Relaxed structures: P-421m BaTe3(001) on Fd-3m Ge(100)

1 cell of BaTe3(001) on 4 of Ge(100), with [100] along [011]; the film is strained by +0.4% and +0.4% in the plane and +0.0% along its normal. The learned potential PET-MAD placed the film on the substrate, for up to three pairs of terminations. DFT then relaxed up to 6 Å on each side of the interface, with the rest of the substrate held and the rest of the film rigid, and the same atoms of each slab alone.

The interface (10 Ba, 64 Ge, 8 H and 30 Te atoms), relaxed in r2SCAN+rVV10:
112
Lattice="8.0016 0 0 0 8.0016 0 0 0 60.48" pbc="T T F"
H 1.194 2.016 7.447
H 5.195 2.016 7.447
H 1.194 6.016 7.447
H 5.195 6.016 7.447
H 2.812 2.007 7.452
H 6.813 2.007 7.452
H 2.812 6.008 7.452
H 6.813 6.008 7.452
Ge 0.005 2.009 8.392
Ge 4.006 2.009 8.392
Ge 0.005 6.01 8.392
Ge 4.006 6.01 8.392
Ge 0.003 0.008 9.769
Ge 4.004 0.008 9.769
Ge 0.003 4.009 9.769
Ge 4.004 4.009 9.769
Ge 2.004 0.005 11.178
Ge 6.004 0.005 11.178
Ge 2.004 4.005 11.178
Ge 6.004 4.005 11.178
Ge 2.001 2.005 12.599
Ge 6.002 2.005 12.599
Ge 2.001 6.005 12.599
Ge 6.002 6.005 12.599
Ge 0 2 14.016
Ge 4.001 2 14.016
Ge 0 6.001 14.016
Ge 4.001 6.001 14.016
Ge 0 0 15.43
Ge 4.001 0 15.43
Ge 0 4.001 15.43
Ge 4.001 4.001 15.43
Ge 2 0 16.845
Ge 6.001 0 16.845
Ge 2 4.001 16.845
Ge 6.001 4.001 16.845
Ge 2 2 18.259
Ge 6.001 2 18.259
Ge 2 6.001 18.259
Ge 6.001 6.001 18.259
Ge 0 2 19.674
Ge 4.001 2 19.674
Ge 0 6.001 19.674
Ge 4.001 6.001 19.674
Ge 0 0 21.088
Ge 4.001 0 21.088
Ge 0 4.001 21.088
Ge 4.001 4.001 21.088
Ge 2 0 22.503
Ge 6.001 0 22.503
Ge 2 4.001 22.503
Ge 6.001 4.001 22.503
Ge 2 2 23.917
Ge 6.001 2 23.917
Ge 2 6.001 23.917
Ge 6.001 6.001 23.917
Ge 4.013 2 25.339
Ge 7.998 2.011 25.324
Ge 0.017 6.003 25.292
Ge 3.968 6.002 25.413
Ge 7.96 4.044 26.715
Ge 7.998 7.974 26.701
Ge 4.014 0.052 26.83
Ge 3.978 3.95 26.823
Ge 1.945 0.32 28.237
Ge 1.914 3.782 28.239
Ge 6.018 4.046 28.208
Ge 6.07 7.892 28.2
Ge 1.715 6.059 29.114
Ge 6.644 1.97 29.377
Ge 5.755 5.962 29.781
Ge 1.186 2.036 29.979
Te 0.165 5.829 31.123
Te 4.819 1.825 31.282
Te 6.163 3.48 33.186
Ba 1.791 3.164 33.297
Ba 5.749 7.147 33.4
Te 1.916 7.05 34.106
Te 0.221 0.753 35.519
Te 4.198 1.466 35.746
Te 7.489 4.747 35.715
Te 3.519 5.438 35.694
Te 5.834 3.074 37.328
Ba 1.833 3.075 37.91
Ba 5.831 7.077 37.912
Te 1.82 7.08 38.487
Te 0.219 0.72 40.109
Te 4.188 1.463 40.144
Te 7.475 4.688 40.142
Te 3.439 5.441 40.1
Te 5.834 3.074 41.755
Ba 1.833 3.075 42.337
Ba 5.831 7.077 42.339
Te 1.82 7.08 42.914
Te 0.219 0.72 44.536
Te 3.439 5.441 44.527
Te 4.188 1.463 44.571
Te 7.475 4.688 44.569
Te 5.834 3.074 46.182
Ba 1.833 3.075 46.764
Ba 5.831 7.077 46.766
Te 1.82 7.08 47.341
Te 0.175 0.733 48.932
Te 3.482 5.431 48.924
Te 4.154 1.397 48.971
Te 7.505 4.755 48.952
Te 5.833 3.077 50.443
Ba 1.825 3.08 51.225
Ba 5.824 7.085 51.231
Te 1.82 7.067 51.661
Te 0.243 0.666 53.308
Te 3.423 5.481 53.303

The strained slab of P-421m BaTe3(001) alone (10 Ba and 30 Te atoms), relaxed in r2SCAN+rVV10:
40
Lattice="8.0016 0 0 0 8.0016 0 0 0 35.84" pbc="T T F"
Te 4.168 1.493 6.941
Te 7.38 4.705 6.943
Te 5.774 3.098 8.543
Ba 1.782 3.109 8.972
Ba 5.786 7.111 8.971
Te 1.785 7.106 9.721
Te 0.133 0.75 11.221
Te 3.431 5.455 11.22
Te 4.155 1.472 11.323
Te 7.408 4.729 11.319
Te 5.786 3.097 12.911
Ba 1.785 3.098 13.493
Ba 5.783 7.101 13.495
Te 1.773 7.103 14.07
Te 0.172 0.743 15.692
Te 4.141 1.486 15.726
Te 7.427 4.711 15.725
Te 3.391 5.464 15.683
Te 5.786 3.097 17.338
Ba 1.785 3.098 17.92
Ba 5.783 7.101 17.922
Te 1.773 7.103 18.497
Te 0.172 0.743 20.119
Te 3.391 5.464 20.11
Te 4.141 1.486 20.153
Te 7.427 4.711 20.152
Te 5.786 3.097 21.765
Ba 1.785 3.098 22.347
Ba 5.783 7.101 22.349
Te 1.773 7.103 22.924
Te 0.128 0.757 24.515
Te 7.457 4.779 24.535
Te 3.434 5.454 24.506
Te 4.106 1.421 24.554
Te 5.785 3.101 26.026
Ba 1.778 3.103 26.808
Ba 5.776 7.109 26.814
Te 1.772 7.091 27.244
Te 0.196 0.69 28.891
Te 3.376 5.505 28.886
